Relaxed point defects in Ag2CdGeS4 (Pc)

Each is one defect in a periodic cell, named by the atoms that it adds and removes. Nearby atoms may have rearranged, and its site needn't be the most stable one. Unless it was free, the lattice is the bulk crystal's, which may come from another functional.

S in place of one Cd atom (Ag12Cd5Ge6S25, charge +2), relaxed in r2SCAN+rVV10:
48
Lattice="-6.6121 6.8719 -0.0075 -6.6565 0 -7.9907 -6.5677 -6.8719 7.9757" pbc="T T T"
Cd -10.107 2.037 -6.138
Ag -13.458 4.612 -6.02
S -5.99 -0.822 -4.128
Ge -6.777 1.267 -4.094
S -9.007 1.25 -4.017
Ge -13.336 1.256 -4.012
Ag -10.008 -1.068 -3.86
Ag -10.136 5.742 -3.919
S -12.611 2.346 -2.201
S -5.987 2.262 -2.243
Cd -6.791 -2.088 -2.089
Cd -6.73 4.683 -2.136
Cd -13.26 -2.17 -2.036
Ag -10.144 2.209 -2
S -9.252 4.6 -1.89
S -9.307 -2.29 -1.764
Ag -16.683 2.147 -1.741
S -2.58 0.891 -0.225
Ge -3.383 -1.195 -0.069
S -9.199 0.909 -0.067
Ag -13.054 1.132 -0.057
Ag -6.66 1.052 -0.086
Ge -16.646 -1.443 -0.002
S -5.605 -1.254 -0.021
S -5.618 5.593 -0.025
Ag -13.25 -5.851 0.091
S -12.226 -1.254 0.07
Ge -9.981 -1.171 0.06
S -15.653 0.717 0.172
S -2.669 -2.126 1.83
S -9.644 -5.128 1.868
S -15.95 -2.355 1.887
S -9.287 -2.162 1.916
Cd -9.921 2.282 1.923
Ag -13.487 -2.239 2.018
Ag -6.868 -2.026 2.006
S -12.596 -4.559 2.081
S -5.986 2.225 2.092
S -12.495 2.401 2.08
S -8.854 -5.769 3.681
S -12.434 -0.835 3.858
S -5.871 -0.816 3.949
Ge -13.081 1.266 3.868
Ag -9.89 -0.952 3.995
S -8.919 1.362 4.084
Ag -10.063 -4.736 5.715
S -5.948 -4.651 5.815
S -9.179 -2.265 6.1

S in place of one Cd atom (Ag12Cd5Ge6S25, charge +1, atomic moments summing to 0.7 μB), loosely relaxed in r2SCAN+rVV10:
48
Lattice="-6.6121 6.8719 -0.0075 -6.6565 0 -7.9907 -6.5677 -6.8719 7.9757" pbc="T T T"
Cd -10.126 1.997 -6.138
S -9.402 4.475 -6.09
Ag -13.454 4.632 -6.028
S -5.991 -0.793 -4.138
Ge -6.765 1.301 -4.109
S -8.992 1.246 -4.024
Ge -13.347 1.276 -4.026
Ag -9.993 -1.091 -3.853
Ag -10.177 5.626 -3.887
S -5.979 2.265 -2.237
S -12.612 2.403 -2.247
Cd -6.838 -2.046 -2.112
Cd -6.697 4.698 -2.124
Cd -13.263 -2.154 -2.034
Ag -10.158 2.174 -2.004
S -9.214 4.558 -1.856
S -9.34 -2.318 -1.732
Ag -16.689 2.078 -1.665
S -2.598 0.89 -0.25
Ge -3.378 -1.205 -0.075
S -9.207 0.902 -0.06
Ag -6.661 1.005 -0.096
Ag -12.938 1.214 -0.086
Ge -16.635 -1.448 0.003
S -5.602 -1.297 -0.033
S -5.604 5.636 -0.026
Ag -13.267 -5.796 0.103
S -12.247 -1.203 0.061
Ge -10 -1.18 0.089
S -15.575 0.627 0.154
S -9.572 -5.188 1.84
S -2.675 -2.124 1.834
Cd -9.929 2.276 1.927
Ag -13.504 -2.196 2.022
S -9.348 -2.15 1.952
Ag -6.915 -2.004 1.999
S -12.584 -4.498 2.09
S -5.999 2.229 2.073
S -12.507 2.427 2.099
S -8.833 -5.868 3.651
S -12.428 -0.827 3.86
S -5.881 -0.798 3.949
Ge -13.104 1.271 3.874
Ag -9.888 -0.893 4.041
S -8.921 1.425 4.098
Ag -10.043 -4.748 5.641
S -5.958 -4.634 5.811
S -9.178 -2.283 6.101

Ag in place of one S atom (Ag13Cd6Ge6S23, charge +1), relaxed in r2SCAN+rVV10:
48
Lattice="-6.6121 6.8719 -0.0075 -6.6565 0 -7.9907 -6.5677 -6.8719 7.9757" pbc="T T T"
Cd -10.136 2.083 -6.016
Ag -13.469 4.663 -5.848
Ge -6.592 1.436 -4.286
S -5.856 -0.706 -4.137
Ge -13.315 1.229 -4.029
S -8.851 1.307 -4.044
Ag -9.896 -0.998 -3.935
Ag -9.966 5.881 -3.914
Cd -6.637 -2.103 -2.166
S -6.04 2.227 -2.222
Cd -13.427 -2.047 -2.055
Ag -10.149 2.138 -2.056
S -12.648 2.231 -2.135
Ag -16.656 2.191 -2.016
Cd -6.756 4.623 -2.019
S -9.194 -2.302 -1.854
Ag -3.624 2.072 -1.897
S -9.288 4.561 -1.855
Ag -13.313 -5.897 -0.386
S -15.749 0.734 -0.155
Ge -16.686 -1.29 -0.059
Ag -13.158 0.691 -0.053
S -9.297 0.764 -0.077
Ag -6.74 0.99 -0.054
Ge -9.932 -1.353 0.01
S -5.604 -1.286 0.006
Ge -3.378 -1.266 -0.006
S -2.56 0.818 -0.012
S -5.674 5.629 0.051
S -12.179 -1.76 0.185
Ag -12.492 -3.931 1.74
Cd -9.674 -4.766 1.844
S -16.042 -2.293 1.826
S -9.195 -2.301 1.899
Cd -9.999 2.17 1.904
S -9.292 4.607 1.855
S -12.563 2.148 2.035
Ag -6.672 -2.263 2.076
S -5.998 2.24 2.09
Ag -13.833 -1.469 2.19
S -12.412 -0.796 4.047
S -5.803 -0.833 3.966
S -8.884 1.213 3.956
Ge -13.212 1.285 3.987
S -8.833 -5.552 4.057
Ag -9.87 -1.114 4.055
S -5.849 -4.45 5.758
S -9.265 -2.378 6.147

Ag in place of one S atom (Ag13Cd6Ge6S23, charge +3), loosely relaxed in r2SCAN+rVV10:
48
Lattice="-6.6121 6.8719 -0.0075 -6.6565 0 -7.9907 -6.5677 -6.8719 7.9757" pbc="T T T"
S -12.238 5.682 -7.873
Cd -10.106 2.323 -6.06
Ag -13.225 4.633 -5.82
Ge -13.276 1.177 -4.079
Ge -6.674 1.273 -4.063
Ag -10.021 -1.163 -3.968
S -8.931 1.187 -4.03
S -5.865 -0.787 -3.944
Ag -9.928 5.947 -3.887
Ag -10.181 2.639 -2.483
Ag -16.712 1.936 -2.221
S -12.577 2.174 -2.188
S -6.167 2.388 -2.183
Cd -13.425 -2.18 -2.07
Cd -6.6 -2.258 -2.034
Cd -6.697 4.904 -1.964
S -9.246 -2.455 -1.857
Ag -3.732 2.121 -1.851
S -9.216 4.736 -1.769
Ag -8.768 0.231 -1.586
Ag -6.281 1.011 -0.208
Ag -13.309 -5.793 -0.053
S -15.775 0.9 -0.098
Ge -10.091 -1.518 -0.004
S -12.253 -1.3 0.035
Ge -16.591 -1.184 0.014
S -2.612 0.922 0.008
Ag -13.248 1 -0.01
S -5.642 -1.341 0.133
Ge -3.402 -1.159 0.069
S -9.075 4.747 1.842
Cd -9.983 -4.728 1.935
S -9.338 -2.181 1.932
S -15.891 -2.139 1.915
S -12.532 -4.597 2.076
Ag -6.9 -2.259 2.135
Ag -13.426 -2.238 2.058
S -5.984 2.212 2.054
S -12.595 2.257 2.095
Cd -10.174 2.636 2.414
S -8.849 1.051 3.794
S -12.546 -0.799 3.916
S -5.845 -0.898 3.953
Ge -13.318 1.281 3.985
S -8.92 -5.452 4.087
Ag -10.076 -1.138 4.215
S -5.889 -4.583 5.82
S -9.26 -2.353 6.229

Ag in place of one S atom (Ag13Cd6Ge6S23, charge -1), relaxed in r2SCAN+rVV10:
48
Lattice="-6.6121 6.8719 -0.0075 -6.6565 0 -7.9907 -6.5677 -6.8719 7.9757" pbc="T T T"
Ag -13.32 4.673 -5.878
Cd -10.134 1.834 -5.344
Ag -10.251 -1.048 -4.288
S -5.601 -0.897 -4.056
Ge -13.499 1.27 -4.116
Ag -9.689 5.755 -4.123
Ge -6.741 1.097 -3.923
Ag -9.073 1.005 -2.929
Ag -10.653 3.167 -2.901
Cd -6.76 -2.064 -2.18
S -12.865 2.278 -2.207
S -9.324 -2.18 -2.087
S -5.697 2.214 -2.15
Cd -13.371 -2.215 -2.034
Ag -16.651 2.199 -1.959
Cd -6.484 4.576 -2.047
S -9.055 4.727 -1.814
S -9.198 0.854 -0.327
Ge -9.988 -1.23 -0.166
Ag -6.608 0.977 -0.133
S -5.538 -1.354 -0.042
Ge -16.583 -1.271 -0.014
S -12.205 -1.308 0.011
Ge -3.304 -1.145 -0.001
S -15.765 0.819 -0.036
Ag -13.215 1.01 -0.013
S -5.586 5.685 0.024
Ag -13.3 -5.75 0.07
S -2.621 0.951 0.281
S -15.906 -2.473 1.731
S -9.234 -2.278 1.656
Cd -9.975 2.188 1.681
S -9.185 4.602 1.796
Cd -10.032 -4.733 1.943
Ag -13.449 -2.291 2.032
Ag -6.763 -2.232 1.983
S -6.06 2.203 2.033
S -12.503 2.251 2.096
S -12.503 -4.632 2.202
Ag -9.94 -1.099 3.836
S -12.469 -0.868 3.886
S -6.078 -0.831 3.934
S -9.061 1.28 3.862
S -8.818 -5.563 4.012
Ge -13.212 1.225 3.955
S -5.892 -4.625 5.826
S -9.236 -2.199 6.052
Ag -9.796 -4.691 6.19

Ag in place of one S atom (Ag13Cd6Ge6S23, charge -3), loosely relaxed in r2SCAN+rVV10:
48
Lattice="-6.6121 6.8719 -0.0075 -6.6565 0 -7.9907 -6.5677 -6.8719 7.9757" pbc="T T T"
S -12.166 5.718 -7.963
Cd -10.06 2.218 -5.955
Ag -13.358 4.734 -5.927
Ag -10.032 -1.077 -4.102
S -5.895 -0.712 -4.072
Ge -6.707 1.533 -4.11
Ge -13.335 1.298 -3.972
Ag -9.94 6.075 -4.001
S -9.063 1.228 -3.909
Cd -6.786 -1.986 -2.15
S -12.656 2.395 -2.157
Cd -13.33 -2.265 -1.957
S -9.322 -2.258 -1.957
Ag -10.15 2.409 -2.012
Cd -6.521 4.579 -2.006
Ag -3.569 1.903 -1.898
S -9.141 4.751 -1.929
Ag -16.843 2.124 -1.831
S -6.108 2.082 -1.841
Ge -10.021 -1.168 -0.117
S -9.261 0.927 -0.089
S -5.518 -1.391 0.004
Ge -16.49 -1.274 -0.017
Ge -3.293 -1.204 -0.046
S -15.65 0.77 -0.041
Ag -13.127 1.138 0.012
Ag -13.096 -5.541 0.135
S -12.235 -1.22 0.068
S -2.457 0.866 0.066
Ag -6.763 0.797 0.231
Cd -10.782 -4.608 1.225
S -9.215 -2.299 1.586
Ag -13.173 -3.277 1.79
S -15.691 -2.276 1.832
S -9.202 4.583 1.773
Cd -10.143 2.184 1.937
Ag -6.814 -2.109 2.112
S -12.601 2.349 2.122
S -5.962 2.272 2.145
S -9.27 -5.223 3.638
S -12.415 -1.484 3.701
Ag -11.013 -3.508 3.804
Ge -13.561 1.001 3.847
Ag -9.895 -0.938 3.86
S -5.931 -0.793 4.033
S -8.919 1.346 4.018
S -6.018 -4.641 5.67
S -9.214 -2.347 6.132

Ag in place of one S atom (Ag13Cd6Ge6S23, charge -2, atomic moments summing to 0.7 μB), loosely relaxed in r2SCAN+rVV10:
48
Lattice="-6.6121 6.8719 -0.0075 -6.6565 0 -7.9907 -6.5677 -6.8719 7.9757" pbc="T T T"
S -12.172 5.697 -7.937
Cd -10.112 2.212 -5.972
Ag -13.392 4.741 -5.89
Ge -6.821 1.54 -4.189
Ag -10.058 -1.132 -4.081
S -5.896 -0.626 -4.116
Ag -9.921 6.039 -4.08
Ge -13.351 1.293 -3.977
S -9.109 1.197 -3.924
Cd -6.768 -1.963 -2.197
S -12.663 2.401 -2.165
Cd -13.334 -2.254 -1.985
S -6.113 2.147 -1.997
Ag -10.159 2.411 -2.021
Cd -6.581 4.655 -1.998
S -9.304 -2.272 -1.93
Ag -3.556 1.902 -1.906
S -9.179 4.764 -1.945
Ag -16.846 2.139 -1.789
Ge -10.024 -1.199 -0.092
S -15.625 0.739 -0.06
S -9.267 0.901 -0.121
Ge -16.497 -1.292 -0.028
S -5.537 -1.337 -0.023
Ge -3.307 -1.194 -0.047
Ag -13.083 1.082 -0.004
S -12.247 -1.315 0.116
Ag -6.748 0.875 0.134
S -2.452 0.871 0.065
Ag -13.043 -5.563 0.238
Cd -10.648 -4.653 1.314
S -9.208 -2.293 1.639
S -15.688 -2.305 1.814
S -9.225 4.58 1.764
Ag -13.101 -3.29 1.925
Cd -10.095 2.158 1.918
Ag -6.772 -2.17 2.06
S -12.569 2.293 2.136
S -6.001 2.278 2.129
S -9.215 -5.248 3.64
S -12.462 -1.347 3.72
Ag -11.002 -3.46 3.856
Ag -9.908 -0.902 3.865
Ge -13.514 1.041 3.884
S -5.949 -0.804 4.006
S -8.931 1.373 4.039
S -6.029 -4.68 5.791
S -9.229 -2.351 6.105

Cd in place of one S atom (Ag12Cd7Ge6S23, charge +2), relaxed in r2SCAN+rVV10:
48
Lattice="-6.6121 6.8719 -0.0075 -6.6565 0 -7.9907 -6.5677 -6.8719 7.9757" pbc="T T T"
S -12.236 5.619 -7.864
Cd -10.052 2.237 -6.053
Ag -13.274 4.65 -5.789
Ge -13.317 1.164 -4.086
Ge -6.682 1.225 -4.068
Ag -10.011 -1.177 -3.854
S -5.833 -0.807 -3.922
S -8.946 1.162 -3.949
Ag -9.866 5.778 -3.866
Ag -10.332 2.791 -2.634
Ag -16.759 1.929 -2.243
S -12.64 2.219 -2.226
Cd -13.42 -2.172 -2.065
Cd -6.801 -2.217 -2.052
S -6.196 2.314 -2.137
Cd -6.581 4.891 -2.019
S -9.293 -2.501 -1.851
Ag -3.717 2.054 -1.83
S -9.108 4.652 -1.727
Cd -8.72 1.008 -1.094
Ag -13.219 -5.809 -0.06
S -12.192 -1.257 -0.063
Ge -9.958 -1.164 -0.147
S -15.792 0.836 -0.135
Ag -6.033 0.982 -0.088
Ge -16.581 -1.24 0.007
S -2.566 0.834 0.014
Ag -13.258 1.004 -0.036
S -5.6 -1.454 0.086
Ge -3.376 -1.242 0.089
Cd -9.991 -4.671 1.838
S -9.376 -2.187 1.764
S -15.854 -2.222 1.886
S -9.112 4.711 1.905
Ag -13.36 -2.182 1.954
S -12.563 -4.596 2.105
Ag -6.968 -2.196 2.125
S -5.95 2.235 2.078
S -12.671 2.271 2.114
Cd -10.3 2.682 2.665
S -8.871 0.977 3.772
S -5.846 -0.888 3.927
S -12.523 -0.797 3.871
S -9.008 -5.544 4.01
Ge -13.396 1.25 3.975
Ag -10.022 -1.28 4.094
S -5.948 -4.603 5.787
S -9.278 -2.404 6.2

Cd in place of one S atom (Ag12Cd7Ge6S23, charge -2), relaxed in r2SCAN+rVV10:
48
Lattice="-6.6121 6.8719 -0.0075 -6.6565 0 -7.9907 -6.5677 -6.8719 7.9757" pbc="T T T"
Cd -10.008 2.099 -6.015
Ag -13.32 4.73 -5.986
Ag -9.961 -1.186 -4.13
S -5.965 -0.761 -4.04
Ge -13.326 1.266 -3.967
S -12.517 -0.805 -3.902
S -9.099 1.168 -3.879
Ge -6.803 1.384 -3.919
Ag -10.033 6.381 -3.817
Cd -6.795 -2.095 -2.107
S -12.661 2.328 -2.126
Cd -6.56 4.443 -2.063
Cd -13.355 -2.357 -2.011
S -9.339 -2.348 -1.966
Ag -16.913 2.066 -1.981
Ag -10.155 2.418 -1.995
S -9.15 4.759 -1.985
Ag -3.692 1.87 -1.884
S -6.181 1.95 -1.779
S -15.541 0.601 -0.345
Ge -16.593 -1.343 -0.119
Ge -10.033 -1.244 -0.136
Ge -3.25 -1.203 -0.061
S -9.3 0.857 -0.105
S -5.594 5.712 -0.087
Ag -12.471 -5.423 0.032
S -5.471 -1.382 -0.036
S -2.368 0.835 0.013
S -12.247 -1.367 0.055
Ag -13.029 1.026 0.072
Ag -6.825 0.725 0.379
Cd -10.089 -4.783 1.335
S -9.105 -2.329 1.541
S -9.166 4.524 1.729
S -16.074 -2.216 1.877
Cd -10.146 2.141 1.931
Ag -6.725 -1.969 2.101
S -12.62 2.443 2.062
Cd -12.464 -3.836 2.214
S -5.918 2.259 2.173
Ag -13.935 -1.318 2.548
S -9.205 -4.973 3.738
Ge -13.641 1.065 3.664
S -11.933 -1.966 3.788
Ag -9.503 -1.261 3.892
S -8.908 1.203 3.955
S -6.099 -4.766 5.592
S -9.231 -2.547 6.158

Cd in place of one S atom (Ag12Cd7Ge6S23, charge -4), loosely relaxed in r2SCAN+rVV10:
48
Lattice="-6.6121 6.8719 -0.0075 -6.6565 0 -7.9907 -6.5677 -6.8719 7.9757" pbc="T T T"
Ag -13.389 4.78 -6.116
Cd -9.984 2.222 -5.666
S -8.702 4.286 -5.41
Ag -10.054 6.065 -4.336
Ag -10.068 -1.4 -4.059
S -5.949 -0.781 -4.113
Ge -6.839 1.434 -4.13
S -12.579 -0.726 -3.964
Ge -13.297 1.373 -3.992
S -9.077 0.889 -3.715
Cd -6.786 -2.029 -2.151
S -12.609 2.378 -2.126
Ag -10.079 2.495 -2.081
Cd -6.743 4.691 -2.134
Cd -13.402 -2.168 -1.968
S -6.034 2.222 -1.981
S -9.309 4.882 -1.967
S -9.313 -2.42 -1.866
Ag -16.856 1.878 -1.744
S -5.798 5.863 -0.17
Ge -10.017 -1.194 -0.121
S -9.236 0.909 -0.141
Ag -13.123 -5.458 0.013
S -5.585 -1.252 -0.008
Ge -3.345 -1.146 -0.02
S -15.751 0.479 0.003
Ag -13.322 1.093 0.011
Ge -16.695 -1.716 0.105
S -12.222 -1.211 0.06
Ag -6.72 1.013 0.135
S -2.537 0.928 0.2
Cd -10.71 -4.779 1.222
S -9.172 -2.235 1.629
S -9.261 4.524 1.731
Ag -13.002 -3.469 1.914
Cd -10.179 2.113 1.856
Ag -6.751 -2.065 2.106
S -5.884 2.344 2.147
S -12.632 2.362 2.057
S -9.194 -5.292 3.694
S -12.31 -1.315 3.681
Cd -10.855 -3.381 3.824
Ag -9.824 -0.664 3.795
Ge -13.475 1.064 3.848
S -8.866 1.597 3.998
S -5.965 -4.521 5.61
S -9.231 -2.226 5.829
Ag -9.981 -4.759 6.196

Cd in place of one S atom (Ag12Cd7Ge6S23, charge +1, atomic moments summing to 0.6 μB), relaxed in r2SCAN+rVV10:
48
Lattice="-6.6121 6.8719 -0.0075 -6.6565 0 -7.9907 -6.5677 -6.8719 7.9757" pbc="T T T"
Cd -10.047 2.215 -6.043
Ag -13.416 4.7 -5.859
Ge -13.313 1.178 -4.057
S -5.885 -0.831 -3.952
S -8.956 1.212 -3.967
Ge -6.716 1.221 -4.032
Ag -9.949 5.846 -3.942
Ag -10.011 -1.077 -3.767
Ag -10.246 2.62 -2.426
S -12.625 2.188 -2.169
S -6.076 2.351 -2.201
Cd -13.39 -2.196 -2.109
Ag -16.774 1.933 -2.099
Cd -6.649 4.855 -2.058
Cd -6.789 -2.236 -2.043
S -9.278 -2.524 -1.883
S -9.181 4.715 -1.799
Cd -9.009 1.242 -0.276
Ag -13.257 -5.851 -0.054
Ge -9.959 -1.28 -0.125
S -15.755 0.809 -0.094
Ag -6.141 1.122 -0.082
S -12.208 -1.408 -0.041
S -5.634 -1.326 0.045
Ge -16.584 -1.249 -0.025
Ge -3.398 -1.179 0.041
Ag -13.2 0.897 0.013
S -2.593 0.891 -0.039
S -5.585 5.586 0.078
S -9.333 -2.304 1.792
Cd -10.03 -4.739 1.864
S -15.893 -2.234 1.86
S -2.622 -2.054 1.93
Ag -13.411 -2.247 1.995
S -12.577 -4.649 2.1
Ag -6.896 -2.243 2.073
S -12.566 2.25 2.076
S -5.948 2.288 2.125
Cd -10.051 2.456 2.086
S -5.846 -0.879 3.897
S -12.477 -0.835 3.85
S -8.875 1.119 3.863
Ge -13.298 1.228 3.929
S -8.911 -5.572 3.972
Ag -9.954 -1.19 3.997
S -5.954 -4.632 5.781
Ag -10.174 -4.731 6.019
S -9.254 -2.337 6.137

Cd in place of one S atom (Ag12Cd7Ge6S23, charge -1, atomic moments summing to 0.7 μB), relaxed in r2SCAN+rVV10:
48
Lattice="-6.6121 6.8719 -0.0075 -6.6565 0 -7.9907 -6.5677 -6.8719 7.9757" pbc="T T T"
Cd -10.057 1.99 -6
Ag -13.283 4.673 -5.985
Ag -9.953 -1.221 -4.159
S -5.944 -0.7 -4.102
Ge -13.335 1.248 -3.958
Ge -6.792 1.451 -3.972
S -12.508 -0.819 -3.888
S -9.064 1.131 -3.883
Ag -10.042 6.288 -3.818
Cd -6.808 -2.031 -2.172
S -12.663 2.368 -2.156
S -9.341 -2.365 -1.954
Cd -13.358 -2.327 -1.983
Ag -10.158 2.378 -2.018
Cd -6.563 4.451 -2.041
S -9.147 4.716 -1.996
Ag -3.651 1.87 -1.906
Ag -16.835 2.041 -1.884
S -6.133 1.978 -1.831
S -15.518 0.561 -0.239
Ge -16.588 -1.38 -0.142
S -5.459 -1.434 -0.069
Ge -10.023 -1.276 -0.117
Ge -3.232 -1.236 -0.077
S -9.285 0.824 -0.112
S -5.581 5.7 -0.071
S -2.352 0.812 0.006
Ag -12.967 1.054 0.006
S -12.248 -1.382 0.109
Ag -12.614 -5.498 0.188
Ag -6.796 0.679 0.306
Cd -10.17 -4.804 1.337
S -9.115 -2.383 1.568
S -9.142 4.505 1.716
S -16.048 -2.343 1.805
Cd -10.07 2.112 1.94
S -12.573 2.445 2.049
Ag -6.707 -1.934 2.073
Cd -12.493 -3.611 2.199
S -5.947 2.204 2.152
Ag -14.162 -1.056 2.619
S -9.162 -5.088 3.732
Ge -13.538 1.239 3.729
S -12.105 -1.667 3.792
Ag -9.583 -1.271 3.85
S -8.92 1.179 3.995
S -6.04 -4.763 5.68
S -9.242 -2.535 6.087

Cd in place of one S atom (Ag12Cd7Ge6S23, charge -3, atomic moments summing to 0.7 μB), loosely relaxed in r2SCAN+rVV10:
48
Lattice="-6.6121 6.8719 -0.0075 -6.6565 0 -7.9907 -6.5677 -6.8719 7.9757" pbc="T T T"
Ag -13.42 4.763 -5.964
Cd -10.048 2.216 -5.792
Ag -9.974 5.967 -4.2
Ag -10.049 -1.247 -4.078
S -5.919 -0.684 -4.101
Ge -6.832 1.503 -4.119
Ge -13.323 1.33 -3.988
S -9.101 1.06 -3.789
Cd -6.781 -1.997 -2.184
S -12.648 2.394 -2.149
Cd -13.336 -2.223 -1.993
Ag -10.147 2.458 -2.022
Cd -6.65 4.659 -2.009
S -9.231 4.804 -1.953
S -9.308 -2.325 -1.913
S -6.027 2.178 -1.948
Ag -16.847 2.042 -1.814
Ge -10.025 -1.179 -0.119
S -9.232 0.911 -0.125
Ge -16.556 -1.4 0.039
S -5.569 -1.31 -0.025
Ge -3.338 -1.188 -0.035
S -15.658 0.711 -0.047
Ag -13.161 1.123 0.023
S -5.697 5.78 -0.012
Ag -13.162 -5.548 0.124
S -12.23 -1.232 0.067
Ag -6.718 0.943 0.156
S -2.518 0.881 0.163
Cd -10.773 -4.66 1.137
S -9.205 -2.271 1.616
S -9.26 4.546 1.755
Cd -10.151 2.137 1.874
Ag -13.122 -3.429 1.964
S -15.484 -2.42 2.018
Ag -6.789 -2.097 2.072
S -5.94 2.323 2.148
S -12.604 2.355 2.126
S -9.168 -5.329 3.7
S -12.373 -1.408 3.716
Cd -10.878 -3.469 3.824
Ag -9.848 -0.813 3.817
Ge -13.475 1.023 3.865
S -5.931 -0.763 4.002
S -8.902 1.463 3.995
S -6.012 -4.626 5.692
S -9.198 -2.293 5.972
Ag -10.008 -4.852 6.166

Cd in place of one Ag atom (Ag11Cd7Ge6S24, charge +1), relaxed in r2SCAN+rVV10:
48
Lattice="-6.6121 6.8719 -0.0075 -6.6565 0 -7.9907 -6.5677 -6.8719 7.9757" pbc="T T T"
Cd -10.079 2.2 -6.16
Ag -13.458 4.691 -5.942
S -5.888 -0.823 -4.059
Ge -13.294 1.229 -4.064
S -8.935 1.255 -4.071
Ag -9.963 -1.088 -3.993
Ge -6.673 1.251 -4.03
Ag -9.951 5.845 -4.026
S -12.562 2.28 -2.189
S -6.014 2.279 -2.169
Cd -13.379 -2.172 -2.098
Cd -6.736 -2.123 -2.071
Cd -6.677 4.742 -2.098
Ag -16.762 2.156 -1.959
Cd -10.037 2.18 -2.006
S -9.258 -2.292 -1.88
S -9.252 4.609 -1.884
Ge -10.014 -1.27 -0.052
Ge -16.599 -1.238 -0.05
S -15.787 0.832 -0.064
S -2.545 0.799 -0.066
Ag -13.213 -5.837 -0.039
S -12.227 -1.278 -0.029
S -5.613 -1.3 0.027
Ge -3.394 -1.247 -0.005
S -9.19 0.838 -0.036
Ag -13.257 1.039 -0.009
Ag -6.618 1.035 -0.018
S -5.6 5.581 0.016
S -15.881 -2.257 1.805
S -9.297 -2.234 1.818
S -9.271 4.596 1.816
Cd -10.018 -4.692 1.905
Ag -13.405 -2.193 2.02
Cd -10.043 2.172 1.979
S -12.561 -4.599 2.1
Ag -6.826 -2.198 2.066
S -12.567 2.282 2.099
S -5.945 2.283 2.099
S -12.457 -0.815 3.888
S -5.832 -0.832 3.927
Ge -13.286 1.246 3.941
S -8.897 -5.573 3.987
Ag -9.914 -1.023 4.003
S -8.852 1.295 4.014
S -5.951 -4.597 5.796
Ag -10.096 -4.71 6.038
S -9.245 -2.29 6.102

Cd in place of one Ge atom (Ag12Cd7Ge5S24, charge -2), loosely relaxed in r2SCAN+rVV10:
48
Lattice="-6.6121 6.8719 -0.0075 -6.6565 0 -7.9907 -6.5677 -6.8719 7.9757" pbc="T T T"
Cd -10.158 2.165 -6.055
Ag -13.493 4.651 -6.016
S -5.743 -1.116 -4.117
Cd -6.674 1.199 -4.057
Ag -9.961 -1.029 -3.967
Ge -13.336 1.22 -4.023
S -9.167 1.316 -4.007
Ag -9.872 5.793 -3.97
Cd -6.699 -2.176 -2.157
S -12.709 2.211 -2.13
Cd -13.362 -2.151 -2.041
Ag -10.237 2.218 -1.991
S -5.867 2.327 -1.962
Cd -6.655 4.642 -2.004
S -9.252 -2.29 -1.865
Ag -16.729 2.167 -1.946
S -9.203 4.56 -1.834
Ag -13.255 -5.735 -0.092
S -15.753 0.836 -0.057
S -9.191 0.852 -0.102
S -5.592 -1.353 -0.016
S -12.183 -1.27 -0.004
Ge -16.601 -1.22 -0.038
Ge -9.966 -1.225 -0.049
Ge -3.368 -1.247 -0.042
S -2.552 0.81 -0.007
Ag -13.238 1.001 0.04
Ag -6.649 0.961 -0.047
S -5.587 5.709 0.025
S -15.873 -2.284 1.761
S -9.237 -2.216 1.813
S -9.306 4.617 1.833
Cd -10.059 -4.66 1.876
S -12.482 -4.458 1.867
Cd -9.982 2.174 1.878
Ag -6.77 -2.187 2.037
Ag -13.412 -2.166 2.063
S -6.036 2.201 2.093
S -12.524 2.276 2.088
S -8.88 -5.568 3.948
S -12.491 -0.82 3.948
Ge -13.277 1.252 3.919
Ag -9.958 -1.034 3.974
S -5.888 -0.859 3.951
S -8.915 1.284 3.981
S -5.924 -4.563 5.742
Ag -9.995 -4.703 6.049
S -9.22 -2.236 6.092

Cd in place of one Ge atom (Ag12Cd7Ge5S24, charge -1, atomic moments summing to 0.8 μB), loosely relaxed in r2SCAN+rVV10:
48
Lattice="-6.6121 6.8719 -0.0075 -6.6565 0 -7.9907 -6.5677 -6.8719 7.9757" pbc="T T T"
Cd -10.157 2.169 -6.062
Ag -13.461 4.611 -6.012
S -5.758 -1.084 -4.128
Ag -9.99 -1.047 -3.967
Ge -13.345 1.223 -4.016
Cd -6.696 1.229 -4.028
S -9.179 1.288 -4.007
Ag -9.9 5.812 -3.968
Cd -6.692 -2.173 -2.155
Cd -13.358 -2.163 -2.052
S -12.678 2.223 -2.136
Ag -10.198 2.233 -1.987
Cd -6.667 4.647 -1.991
S -9.246 -2.278 -1.872
Ag -16.718 2.181 -1.934
S -5.859 2.325 -1.943
S -9.217 4.58 -1.847
Ag -13.243 -5.738 -0.111
S -15.755 0.837 -0.051
S -9.201 0.856 -0.097
S -12.189 -1.274 -0.001
S -5.593 -1.331 -0.016
Ge -16.596 -1.223 -0.038
Ge -9.964 -1.229 -0.047
Ge -3.365 -1.239 -0.035
S -2.545 0.818 -0.009
Ag -13.241 0.997 0.007
Ag -6.671 0.956 -0.046
S -5.585 5.714 0.038
S -15.872 -2.275 1.782
S -9.235 -2.21 1.819
S -9.286 4.624 1.832
Cd -10.045 -4.65 1.881
S -12.494 -4.483 1.866
Cd -9.986 2.184 1.89
Ag -13.4 -2.187 2.025
Ag -6.758 -2.209 2.022
S -6.033 2.192 2.092
S -12.53 2.257 2.079
S -5.898 -0.858 3.941
S -12.502 -0.844 3.941
Ge -13.279 1.237 3.915
S -8.885 -5.582 3.953
Ag -9.967 -1.027 3.98
S -8.92 1.283 3.99
S -5.916 -4.575 5.735
Ag -9.984 -4.684 6.055
S -9.221 -2.238 6.091
